Relaxed structures from a DFT study of interstitial H in amorphous In-Ga-Zn oxide (In:Ga:Zn = 3:1:1)

They can include metastable forms and reference structures, such as a clean host or a free molecule. Learned potentials proposed many of the starting structures, and made any amorphous part.

A periodic cell (Ga14HIn42O98Zn14, charge +1), relaxed in r2SCAN:
169
Lattice="13.0672 0 0 0 13.0672 0 0 0 13.0672" pbc="T T T"
O 3.588 5.358 0.048
O 4.183 11.136 0.014
O 3.788 2.727 0.059
Ga 5.461 1.938 0.221
Ga 13.044 8.668 0.314
Ga 12.521 3.803 0.439
O 6.53 9.41 0.444
O 0.177 10.434 0.438
O 6.942 2.858 0.799
O 1.202 3.086 0.772
O 6.629 6.482 0.906
O 11.908 2.001 0.972
In 2.457 7.133 0.984
O 9.303 1.097 1.21
In 7.967 8.124 1.273
In 4.621 9.502 1.276
O 2.459 0.224 1.42
O 5.61 0.597 1.419
O 9.216 4.255 1.447
Zn 4.197 12.399 1.435
In 9.727 11.245 1.502
In 2.849 4.003 1.636
In 7.24 4.718 1.673
In 0.364 12.225 1.662
O 11.904 4.921 1.809
O 0.505 7.873 1.842
O 9.575 9.272 2.144
O 11.315 12.38 2.147
In 7.494 0.853 2.169
Ga 10.891 1.124 2.229
O 2.116 5.721 2.477
O 3.136 8.548 2.48
O 7.942 11.805 2.465
Ga 10.137 5.214 2.707
O 8.69 6.679 2.781
O 4.919 11.047 2.779
O 6.764 8.753 3.047
O 3.675 2.818 3.077
In 0.102 6.157 3.06
Zn 1.152 9.253 3.088
Ga 6.734 10.582 3.137
O 0.412 0.7 3.282
O 0.968 11.069 3.288
In 2.458 1.149 3.355
O 6.453 4.764 3.524
O 11.168 6.499 3.846
O 10.898 1.918 3.859
In 9.799 8.162 3.948
O 7.61 1.517 4.083
In 6.846 6.815 4.174
O 9.502 4.426 4.341
O 0.922 7.765 4.429
In 12.858 2.409 4.486
O 0.165 4.533 4.502
In 3.049 7.827 4.595
O 3.676 0.234 4.737
Zn 0.267 12.186 4.65
Zn 4.304 3.045 4.832
O 4.883 7.004 4.823
In 7.572 3.592 4.89
O 6.526 11.131 4.939
In 4.348 11.38 4.897
O 11.183 9.271 5.037
Zn 7.29 12.993 5.112
O 1.681 2.054 5.269
O 3.2 9.75 5.356
In 11.145 5.055 5.498
O 8.143 8.005 5.5
O 11.749 12.768 5.574
In 10.219 1.347 5.819
O 9.099 12.623 5.814
O 5.829 2.824 5.917
Zn 12.673 8.214 5.866
In 10.507 11.031 5.867
O 6.912 5.496 6.031
O 3.368 4.233 6.057
O 11.623 3.082 6.191
In 1.367 5.087 6.155
Zn 7.195 9.629 6.182
O 2.635 6.759 6.544
O 1.106 12.007 6.463
In 2.459 0.635 6.626
In 4.77 5.867 6.557
O 12.606 6.261 6.558
O 8.424 2.516 6.65
O 6.666 0.091 7.017
O 8.797 10.294 7.127
In 2.322 10.371 7.147
O 3.703 11.95 7.085
O 9.912 5.569 7.248
Ga 6.629 1.93 7.279
O 0.677 9.074 7.346
In 7.96 6.641 7.362
O 5.89 10.065 7.542
Zn 8.377 12.178 7.62
Zn 9.3 3.835 7.702
In 12.481 12.737 7.671
O 11.269 11.063 7.798
O 10.951 1.155 7.899
O 3.645 1.855 7.925
Ga 3.272 3.654 7.905
Zn 5.432 11.913 7.906
Zn 12.35 2.642 7.961
O 0.766 1.278 8.083
O 1.506 4.173 8.112
O 5.647 7.251 8.078
Zn 1.745 7.516 8.098
O 11.125 8.314 8.165
O 4.609 4.811 8.4
In 11.651 6.279 8.444
Ga 9.562 9.266 8.463
O 3.123 8.914 8.631
Ga 5.012 8.908 8.624
O 8.431 7.891 8.928
In 12.482 9.793 8.864
O 6.35 2.123 9.09
O 7.406 5.304 9.133
O 11.985 4.112 9.25
O 0.517 6.719 9.421
O 8.58 12.804 9.373
Zn 9.841 1.259 9.501
O 9.436 3.18 9.451
Ga 5.612 5.954 9.527
O 0.276 11.857 9.536
O 5.169 12.571 9.71
Zn 1.177 0.562 9.843
In 4.256 1.516 9.866
H 3.11 6.079 9.921
O 9.751 10.135 10.076
In 0.842 3.91 10.179
O 2.962 3.388 10.387
In 7.384 3.503 10.354
O 10.701 6.17 10.404
O 3.767 6.631 10.367
O 5.041 9.626 10.409
In 6.971 0.269 10.645
Ga 10.499 4.263 10.591
In 8.476 6.605 10.683
O 6.4 7.246 10.849
O 10.664 0.125 10.883
O 12.449 9.366 10.878
O 2.266 10.431 10.948
Ga 9.421 11.772 10.935
O 2.786 0.372 10.988
In 2.989 8.541 10.985
O 0.492 1.988 11.059
In 3.978 11.565 11.107
O 5.573 4.634 11.203
In 12.723 6.76 11.333
O 8.194 1.821 11.409
In 6.884 9.499 11.486
In 0.419 11.147 11.538
O 7.604 11.494 11.48
O 5.463 1.411 11.563
O 8.725 4.677 11.579
Ga 3.898 4.067 11.779
In 10.477 9.138 11.793
O 0.178 4.856 11.981
In 11.846 1.204 12.097
O 11.021 3.25 12.062
O 8.612 8.218 12.129
O 1.335 7.781 12.296
In 5.312 6.52 12.449
O 10.169 11.03 12.582
In 1.939 1.405 12.732
O 0.341 12.943 12.699
O 11.573 7.72 12.834
O 3.98 8.091 12.861
In 9.081 2.841 12.996

A periodic cell (Ga14HIn42O98Zn14, charge +1), relaxed in HSE06:
169
Lattice="13.0672 0 0 0 13.0672 0 0 0 13.0672" pbc="T T T"
O 3.592 5.36 0.046
O 4.206 11.145 0.007
O 3.796 2.733 0.054
Ga 5.479 1.962 0.201
Ga 13.051 8.668 0.29
Ga 12.52 3.8 0.433
O 0.175 10.433 0.427
O 6.519 9.393 0.468
O 1.207 3.083 0.742
O 6.932 2.904 0.786
O 6.633 6.476 0.902
O 11.913 2.003 0.967
In 2.451 7.131 0.977
O 9.29 1.16 1.227
In 7.955 8.115 1.295
In 4.602 9.513 1.266
O 2.472 0.234 1.421
O 5.639 0.612 1.388
O 9.211 4.298 1.42
Zn 4.22 12.416 1.425
In 9.736 11.21 1.525
In 2.84 3.997 1.614
In 7.243 4.731 1.69
In 0.351 12.225 1.658
O 11.909 4.913 1.81
O 0.499 7.865 1.82
O 11.299 12.393 2.111
In 7.501 0.832 2.166
Ga 10.886 1.137 2.219
O 9.565 9.255 2.164
O 2.089 5.706 2.433
O 3.135 8.543 2.471
O 7.947 11.79 2.456
Ga 10.136 5.217 2.703
O 8.685 6.679 2.799
O 4.926 11.039 2.77
O 3.636 2.84 3.085
In 0.102 6.153 3.05
O 6.783 8.745 3.072
Zn 1.154 9.245 3.061
Ga 6.735 10.572 3.137
O 0.419 0.705 3.274
O 0.925 11.059 3.267
In 2.455 1.155 3.352
O 6.482 4.766 3.541
O 11.171 6.494 3.84
O 10.924 1.888 3.871
In 9.788 8.149 3.962
O 7.601 1.501 4.067
In 6.842 6.812 4.206
O 9.517 4.415 4.332
O 0.936 7.759 4.411
In 12.864 2.415 4.489
O 0.172 4.536 4.516
In 3.053 7.839 4.596
Zn 0.279 12.194 4.645
O 3.647 0.207 4.716
Zn 4.316 3.095 4.825
O 4.868 6.99 4.826
In 7.589 3.577 4.885
O 6.517 11.125 4.935
In 4.352 11.379 4.883
O 11.16 9.26 5.051
Zn 7.31 12.984 5.122
O 1.667 2.032 5.269
O 3.209 9.756 5.346
In 11.156 5.055 5.486
O 8.146 7.988 5.515
O 11.752 12.734 5.584
In 10.245 1.308 5.816
O 9.116 12.603 5.822
O 5.849 2.812 5.899
Zn 12.686 8.214 5.85
In 10.515 11.01 5.902
O 6.895 5.502 6.045
O 3.364 4.25 6.065
O 11.608 3.082 6.192
In 1.365 5.104 6.169
Zn 7.199 9.624 6.202
O 2.621 6.77 6.543
O 1.121 12.012 6.459
In 2.468 0.634 6.617
O 8.447 2.498 6.624
In 4.757 5.894 6.581
O 12.598 6.263 6.556
O 6.682 0.092 7.024
O 8.806 10.286 7.148
In 2.329 10.378 7.129
O 3.708 11.952 7.065
O 9.929 5.538 7.241
Ga 6.65 1.931 7.268
O 0.674 9.1 7.341
In 7.983 6.585 7.372
O 5.899 10.07 7.567
Zn 8.383 12.173 7.634
Zn 9.424 3.755 7.672
In 12.502 12.727 7.669
O 11.285 11.071 7.817
O 10.969 1.145 7.894
O 3.625 1.862 7.936
Zn 12.379 2.635 7.947
Ga 3.264 3.662 7.905
Zn 5.426 11.922 7.905
O 0.775 1.262 8.078
O 1.498 4.172 8.112
O 5.619 7.261 8.098
Zn 1.745 7.549 8.101
O 11.12 8.319 8.19
O 4.583 4.832 8.407
In 11.647 6.287 8.441
Ga 9.548 9.247 8.484
Ga 5.007 8.92 8.64
O 3.121 8.952 8.628
O 8.443 7.849 8.917
In 12.48 9.788 8.865
O 6.352 2.137 9.072
O 7.385 5.314 9.146
O 11.995 4.101 9.248
O 9.449 3.164 9.447
O 0.49 6.758 9.413
O 8.575 12.806 9.391
Zn 9.861 1.236 9.505
Ga 5.602 5.965 9.538
O 0.289 11.859 9.542
O 5.163 12.58 9.717
Zn 1.18 0.557 9.846
In 4.258 1.52 9.862
H 3.1 6.102 9.938
O 9.713 10.127 10.09
In 0.836 3.883 10.184
In 7.394 3.511 10.324
O 2.95 3.392 10.395
O 10.707 6.158 10.391
O 3.753 6.66 10.371
O 5.043 9.629 10.429
In 6.968 0.283 10.647
Ga 10.502 4.258 10.585
In 8.463 6.606 10.69
O 10.636 0.125 10.932
O 6.395 7.25 10.867
O 12.429 9.414 10.876
O 2.794 0.382 10.993
In 3.002 8.556 11.007
O 2.281 10.436 10.98
Ga 9.398 11.765 10.956
O 0.483 1.975 11.061
In 3.981 11.576 11.111
O 5.561 4.648 11.196
In 12.724 6.742 11.323
O 8.159 1.85 11.416
O 5.457 1.42 11.55
O 8.729 4.681 11.549
In 6.875 9.507 11.52
In 0.429 11.151 11.536
O 7.575 11.501 11.476
Ga 3.897 4.071 11.776
In 10.467 9.139 11.789
O 0.167 4.847 11.963
In 11.849 1.205 12.105
O 11.01 3.244 12.062
O 8.605 8.218 12.132
O 1.337 7.776 12.284
In 5.314 6.517 12.457
O 10.116 11.001 12.602
In 1.942 1.396 12.734
O 0.343 12.941 12.703
O 11.585 7.728 12.794
O 3.978 8.084 12.873
In 9.061 2.869 12.987

A periodic cell (Ga14HIn42O98Zn14, charge -1), relaxed in r2SCAN:
169
Lattice="13.0672 0 0 0 13.0672 0 0 0 13.0672" pbc="T T T"
O 3.578 5.396 0.073
O 4.228 11.165 0.079
Ga 5.511 2.038 0.199
Ga 0.057 8.654 0.295
Ga 12.6 3.682 0.355
O 6.606 9.485 0.466
O 0.223 10.422 0.459
O 1.263 3.024 0.753
O 6.978 2.958 0.823
O 11.994 1.876 0.942
O 6.555 6.473 0.922
In 2.531 7.167 1.04
O 9.315 1.19 1.221
O 5.624 0.711 1.443
O 9.22 4.408 1.362
In 7.888 8.108 1.367
In 4.705 9.528 1.381
Zn 4.228 12.482 1.444
O 2.478 0.281 1.454
In 2.885 4.016 1.57
In 9.735 11.13 1.593
In 0.404 12.254 1.662
O 12.048 4.687 1.796
In 7.251 4.799 1.826
O 0.561 7.867 1.838
O 11.314 12.335 2.146
In 7.516 0.882 2.175
Ga 10.915 1.08 2.195
O 9.462 9.217 2.347
O 2.157 5.71 2.496
O 7.954 11.826 2.495
Ga 10.345 4.977 2.639
O 3.137 8.597 2.555
O 4.911 11.17 2.816
O 8.393 6.684 2.935
In 0.149 6.125 3.009
O 6.473 8.832 3.013
O 3.674 2.88 3.062
Zn 1.127 9.26 3.102
Ga 6.715 10.642 3.186
O 0.405 0.725 3.288
O 0.977 11.082 3.289
In 2.439 1.258 3.394
O 11.184 6.431 3.506
O 6.286 4.549 3.606
O 10.893 1.899 3.826
O 7.7 1.502 4.102
In 9.788 8.012 4.108
In 6.739 6.884 4.249
O 9.558 4.37 4.273
O 0.895 7.761 4.439
In 12.797 2.468 4.481
O 0.125 4.564 4.511
Zn 4.626 3.431 4.601
In 3.008 7.83 4.622
Zn 0.283 12.209 4.648
O 3.561 0.212 4.748
O 4.774 6.857 4.779
In 7.652 3.587 4.945
In 4.303 11.394 4.902
O 11.268 9.32 4.979
O 6.494 11.173 4.985
Zn 7.295 13.005 5.132
O 1.57 2.083 5.322
O 3.247 9.721 5.425
In 11.052 5.266 5.497
O 7.914 8.081 5.58
O 11.753 12.764 5.576
H 10.126 7.014 5.654
In 10.215 1.288 5.773
O 9.105 12.57 5.814
O 5.886 2.812 5.918
Zn 12.671 8.234 5.905
In 10.524 10.994 5.875
O 3.415 4.235 5.976
O 6.925 5.495 6.017
In 1.382 5.075 6.125
O 11.495 3.181 6.226
Zn 7.135 9.675 6.263
O 1.11 11.981 6.464
In 2.456 0.641 6.615
In 4.754 5.893 6.615
O 12.637 6.271 6.576
O 2.628 6.747 6.576
O 8.486 2.46 6.655
O 6.692 0.092 7.039
O 3.698 11.95 7.095
O 8.818 10.279 7.163
In 2.339 10.357 7.198
Ga 6.668 1.934 7.29
O 9.923 5.447 7.414
In 7.999 6.546 7.407
O 0.708 9.049 7.398
Zn 9.731 3.565 7.637
O 5.895 10.109 7.642
Zn 8.386 12.155 7.635
In 12.501 12.721 7.667
Ga 3.316 3.608 7.799
O 11.288 11.059 7.816
O 10.989 1.169 7.88
O 3.665 1.813 7.933
Zn 12.465 2.65 7.886
Zn 5.418 11.956 7.925
O 1.519 4.072 8.026
O 0.794 1.241 8.084
O 5.617 7.25 8.116
Zn 1.785 7.466 8.174
O 11.162 8.312 8.198
O 4.636 4.743 8.375
In 11.664 6.263 8.463
Ga 9.58 9.238 8.485
O 3.15 8.883 8.661
Ga 5.037 8.912 8.688
O 8.488 7.843 8.934
In 12.505 9.793 8.894
O 6.368 2.101 9.1
O 12.028 4.066 9.241
O 7.335 5.35 9.189
O 0.528 6.642 9.434
O 8.602 12.78 9.387
Zn 9.881 1.204 9.503
O 9.484 3.117 9.459
O 0.338 11.819 9.537
Ga 5.507 5.956 9.58
O 5.18 12.568 9.732
Zn 1.212 0.538 9.845
In 4.277 1.526 9.899
In 0.909 3.91 10.126
O 9.764 10.09 10.118
In 7.42 3.521 10.293
O 2.978 3.34 10.39
O 10.765 6.137 10.441
O 5.087 9.632 10.456
Ga 10.546 4.221 10.583
O 3.936 6.543 10.587
In 6.991 0.261 10.656
In 8.509 6.595 10.716
O 10.686 0.052 10.886
O 6.527 7.344 10.908
O 12.481 9.369 10.912
O 2.809 0.324 10.985
O 0.516 1.97 11.038
In 3.079 8.417 11.001
O 2.351 10.335 10.993
Ga 9.428 11.724 10.978
O 5.633 4.588 11.222
In 4.042 11.516 11.154
O 8.171 1.838 11.423
In 12.777 6.702 11.359
O 8.792 4.65 11.539
In 6.955 9.456 11.514
In 0.532 11.105 11.55
O 7.62 11.479 11.486
O 5.457 1.31 11.614
Ga 3.879 4.213 11.7
In 10.523 9.098 11.837
O 0.24 4.791 11.957
In 11.889 1.14 12.064
O 11.056 3.2 12.073
O 8.698 8.168 12.23
O 1.387 7.734 12.305
In 5.304 6.57 12.4
In 2.021 1.393 12.705
O 10.149 10.974 12.654
O 0.412 12.908 12.676
O 11.649 7.686 12.859
In 9.052 2.903 12.981
O 4.026 8.16 12.973
O 3.832 2.793 13.052

A periodic cell (Ga14HIn42O98Zn14, charge -1), relaxed in HSE06:
169
Lattice="13.0672 0 0 0 13.0672 0 0 0 13.0672" pbc="T T T"
O 3.583 5.386 0.068
O 4.249 11.165 0.074
Ga 5.536 2.053 0.187
Ga 12.6 3.677 0.344
Ga 0.063 8.646 0.274
O 0.227 10.412 0.448
O 6.597 9.469 0.473
O 1.268 3.022 0.712
O 6.972 3.001 0.812
O 11.994 1.875 0.938
O 6.565 6.466 0.901
In 2.526 7.158 1.032
O 9.309 1.243 1.245
O 5.664 0.707 1.405
O 9.217 4.436 1.359
In 7.869 8.103 1.379
In 4.697 9.53 1.377
Zn 4.25 12.49 1.434
O 2.491 0.28 1.454
In 2.875 4.003 1.556
In 9.741 11.101 1.607
In 0.39 12.245 1.66
O 12.058 4.672 1.796
In 7.253 4.817 1.836
O 0.556 7.853 1.818
O 11.298 12.34 2.118
In 7.529 0.859 2.177
Ga 10.915 1.086 2.193
O 9.455 9.196 2.348
O 2.132 5.694 2.451
O 3.136 8.586 2.549
O 7.963 11.809 2.49
Ga 10.36 4.957 2.635
O 4.913 11.165 2.811
In 0.151 6.12 3.008
O 8.36 6.693 2.954
O 6.47 8.834 3.018
O 3.635 2.893 3.073
Zn 1.141 9.251 3.071
Ga 6.712 10.639 3.185
O 0.414 0.724 3.275
O 0.934 11.069 3.273
In 2.44 1.249 3.392
O 11.188 6.414 3.503
O 6.302 4.535 3.609
O 10.921 1.871 3.842
O 7.678 1.488 4.089
In 9.782 7.994 4.106
O 9.569 4.351 4.264
In 6.736 6.896 4.28
O 0.91 7.757 4.423
In 12.811 2.473 4.482
O 0.149 4.561 4.517
Zn 4.63 3.451 4.597
In 3.015 7.843 4.624
Zn 0.292 12.217 4.644
O 3.55 0.195 4.736
O 4.769 6.862 4.792
In 7.656 3.57 4.933
In 4.312 11.398 4.895
O 11.231 9.31 4.997
O 6.487 11.174 4.98
Zn 7.313 13 5.149
O 1.564 2.048 5.317
O 3.248 9.734 5.408
In 11.044 5.256 5.495
H 10.098 6.989 5.643
O 7.908 8.081 5.595
O 11.756 12.737 5.588
In 10.243 1.27 5.785
O 9.123 12.567 5.829
O 5.899 2.808 5.912
Zn 12.676 8.236 5.886
In 10.529 10.984 5.91
O 3.41 4.25 5.982
O 6.913 5.502 6.025
In 1.375 5.092 6.141
O 11.507 3.172 6.221
Zn 7.14 9.682 6.284
O 1.125 11.99 6.46
In 2.466 0.639 6.611
O 8.501 2.456 6.635
In 4.743 5.907 6.626
O 12.617 6.267 6.567
O 2.615 6.757 6.571
O 6.703 0.096 7.051
O 3.704 11.952 7.079
O 8.826 10.283 7.187
In 2.343 10.365 7.176
Ga 6.684 1.939 7.285
O 9.928 5.435 7.409
In 8.006 6.521 7.409
O 0.703 9.079 7.383
Zn 9.749 3.547 7.637
O 5.899 10.115 7.664
Zn 8.392 12.16 7.652
In 12.522 12.715 7.665
Ga 3.311 3.614 7.794
O 11.307 11.069 7.832
O 11.006 1.16 7.88
O 3.649 1.82 7.943
Zn 12.483 2.646 7.882
Zn 5.412 11.964 7.934
O 1.517 4.077 8.032
O 0.803 1.229 8.085
O 5.59 7.26 8.125
Zn 1.785 7.502 8.17
O 11.153 8.322 8.214
O 4.612 4.763 8.376
In 11.654 6.277 8.457
Ga 9.568 9.227 8.504
O 3.144 8.924 8.652
Ga 5.026 8.922 8.699
O 8.499 7.812 8.926
In 12.506 9.787 8.892
O 6.373 2.12 9.088
O 12.043 4.055 9.245
O 7.32 5.353 9.192
O 0.491 6.711 9.416
O 8.598 12.79 9.406
Zn 9.897 1.194 9.507
O 9.491 3.111 9.461
O 0.353 11.816 9.541
Ga 5.495 5.965 9.581
O 5.179 12.578 9.747
Zn 1.218 0.524 9.851
In 4.28 1.529 9.896
In 0.905 3.863 10.136
O 9.733 10.088 10.131
In 7.422 3.529 10.286
O 2.971 3.335 10.406
O 10.771 6.124 10.427
O 5.089 9.638 10.468
Ga 10.551 4.218 10.58
O 3.944 6.588 10.586
In 6.992 0.276 10.665
In 8.499 6.598 10.72
O 10.662 0.059 10.928
O 6.532 7.353 10.922
O 12.462 9.417 10.907
O 2.822 0.332 10.996
O 0.507 1.947 11.043
In 3.093 8.434 11.026
O 2.365 10.34 11.022
Ga 9.412 11.721 10.995
O 5.619 4.602 11.211
In 4.049 11.52 11.16
In 12.783 6.686 11.342
O 8.149 1.864 11.436
O 8.793 4.657 11.521
In 6.952 9.457 11.532
In 0.539 11.104 11.549
O 7.6 11.485 11.483
O 5.466 1.347 11.594
Ga 3.886 4.189 11.714
In 10.518 9.103 11.833
O 0.232 4.782 11.933
In 11.891 1.136 12.075
O 11.049 3.198 12.076
O 8.7 8.17 12.223
O 1.389 7.727 12.293
In 5.301 6.567 12.394
In 2.023 1.374 12.713
O 10.114 10.953 12.67
O 0.412 12.899 12.684
O 11.662 7.69 12.814
In 9.038 2.93 12.981
O 4.024 8.147 12.99
O 3.844 2.784 13.064

A periodic cell (Ga14HIn42O98Zn14, charge -1), relaxed in r2SCAN:
169
Lattice="13.0672 0 0 0 13.0672 0 0 0 13.0672" pbc="T T T"
O 3.708 5.375 0.131
Ga 5.438 2.003 0.191
Ga 12.592 3.761 0.391
Ga 0.041 8.577 0.436
O 0.161 10.36 0.403
O 6.633 9.383 0.471
O 1.256 3.019 0.747
O 6.936 2.909 0.79
O 11.984 1.953 0.934
O 6.724 6.545 0.903
In 2.572 7.126 1.062
O 9.328 1.201 1.229
In 4.694 9.532 1.214
In 8.127 8.126 1.25
O 2.484 0.138 1.392
In 9.719 11.349 1.36
Zn 4.285 12.428 1.392
O 5.566 0.74 1.502
O 9.2 4.385 1.479
In 2.925 3.931 1.572
In 0.36 12.13 1.64
In 7.195 4.746 1.683
O 11.957 4.862 1.715
O 9.743 9.352 1.875
O 0.557 7.803 1.971
O 11.318 12.419 2.072
In 7.495 0.974 2.151
Ga 10.938 1.162 2.215
O 7.949 11.929 2.345
O 2.219 5.631 2.468
O 3.503 8.365 2.47
Ga 10.096 5.304 2.79
O 4.969 11.035 2.759
O 8.827 6.87 2.936
In 0.207 5.904 3.019
O 3.69 2.747 3.06
Ga 6.796 10.73 3.125
O 7.233 8.955 3.202
O 0.463 0.603 3.269
In 2.505 1.055 3.333
O 0.691 10.882 3.303
O 6.466 4.852 3.546
Zn 0.37 9.064 3.478
O 10.949 1.971 3.832
O 11.342 6.21 3.874
In 9.464 8.905 3.978
O 7.598 1.602 4.073
H 11.542 7.593 4.202
In 6.967 6.837 4.261
O 9.421 4.418 4.384
In 12.923 2.326 4.502
O 0.363 4.374 4.489
O 1.059 7.496 4.527
In 3.123 7.831 4.499
O 11.653 8.566 4.522
Zn 0.187 12.134 4.635
O 3.712 0.156 4.745
Zn 4.197 2.959 4.866
In 7.509 3.62 4.942
O 4.997 7.117 4.91
O 6.531 11.247 4.935
In 4.365 11.314 4.911
Zn 7.206 0.073 5.157
O 1.766 1.954 5.252
O 3.177 9.727 5.353
O 11.683 12.843 5.505
In 11.072 4.973 5.572
In 10.27 11.121 5.586
O 8.062 8.062 5.682
In 10.2 1.458 5.832
O 5.775 2.774 5.906
O 9.011 12.822 5.884
Zn 12.839 7.985 6.039
O 3.407 4.209 6.088
In 1.434 5.067 6.14
O 6.943 5.484 6.097
O 11.682 3.042 6.179
Zn 7.149 9.72 6.207
O 1.068 11.922 6.413
In 4.79 5.862 6.571
O 12.621 6.086 6.613
O 2.711 6.716 6.62
In 2.441 0.568 6.661
O 8.337 2.592 6.744
O 6.578 0.133 7.058
In 2.3 10.294 7.158
O 8.668 10.405 7.241
O 3.617 11.91 7.176
Ga 6.548 1.971 7.343
O 9.875 5.593 7.293
In 7.911 6.748 7.43
O 0.728 8.953 7.446
O 5.72 10.059 7.441
O 11.295 10.912 7.465
Zn 8.327 12.284 7.641
In 12.412 12.658 7.568
O 10.96 1.125 7.885
Zn 8.91 4.042 7.858
Zn 5.386 11.911 7.911
O 0.735 1.17 8.044
O 3.661 1.808 7.954
Zn 12.359 2.594 7.971
Ga 3.316 3.628 7.967
O 1.52 4.079 8.075
O 5.69 7.226 8.146
O 11.116 8.257 8.055
Zn 1.841 7.372 8.218
O 4.73 4.731 8.375
Ga 9.594 9.314 8.393
In 11.639 6.228 8.467
Ga 5.039 8.887 8.64
O 3.159 8.812 8.706
In 12.403 9.78 8.818
O 8.472 7.977 9.001
O 7.484 5.281 9.129
O 6.329 2.129 9.168
O 11.992 4.056 9.252
O 0.538 6.569 9.445
O 8.598 12.855 9.4
Zn 9.856 1.311 9.46
O 9.416 3.188 9.482
O 0.219 11.754 9.501
Ga 5.556 5.925 9.596
O 5.225 12.53 9.72
Zn 1.14 0.493 9.809
In 4.278 1.482 9.918
O 10.065 10.197 9.967
In 0.888 3.939 10.13
O 3.015 3.374 10.32
In 7.39 3.492 10.438
O 10.74 6.14 10.425
O 5.144 9.614 10.391
Ga 10.541 4.228 10.588
O 3.91 6.401 10.617
In 7.01 0.213 10.725
In 8.56 6.604 10.695
O 10.714 0.186 10.807
O 12.55 9.21 10.81
Ga 9.536 11.781 10.837
O 2.77 0.279 10.926
O 6.537 7.248 10.879
O 0.54 1.968 11.02
In 3.028 8.33 10.965
O 2.341 10.279 11.005
In 4.01 11.479 11.06
O 5.675 4.579 11.229
In 12.781 6.755 11.36
O 7.742 11.412 11.435
O 8.155 1.825 11.515
In 6.959 9.445 11.484
In 0.488 11.026 11.504
Ga 3.858 4.333 11.622
O 8.776 4.678 11.617
O 5.425 1.184 11.654
In 10.604 9.175 11.804
O 0.241 4.822 11.95
In 11.912 1.161 12.075
O 11.062 3.223 12.059
O 8.744 8.256 12.101
In 5.366 6.582 12.444
O 1.386 7.7 12.395
O 10.324 11.117 12.477
O 0.394 12.86 12.65
In 1.989 1.359 12.684
O 4.027 8.144 12.848
O 11.628 7.703 12.86
O 3.789 2.784 12.972
In 9.134 2.928 13.024
O 4.364 11.186 13.037
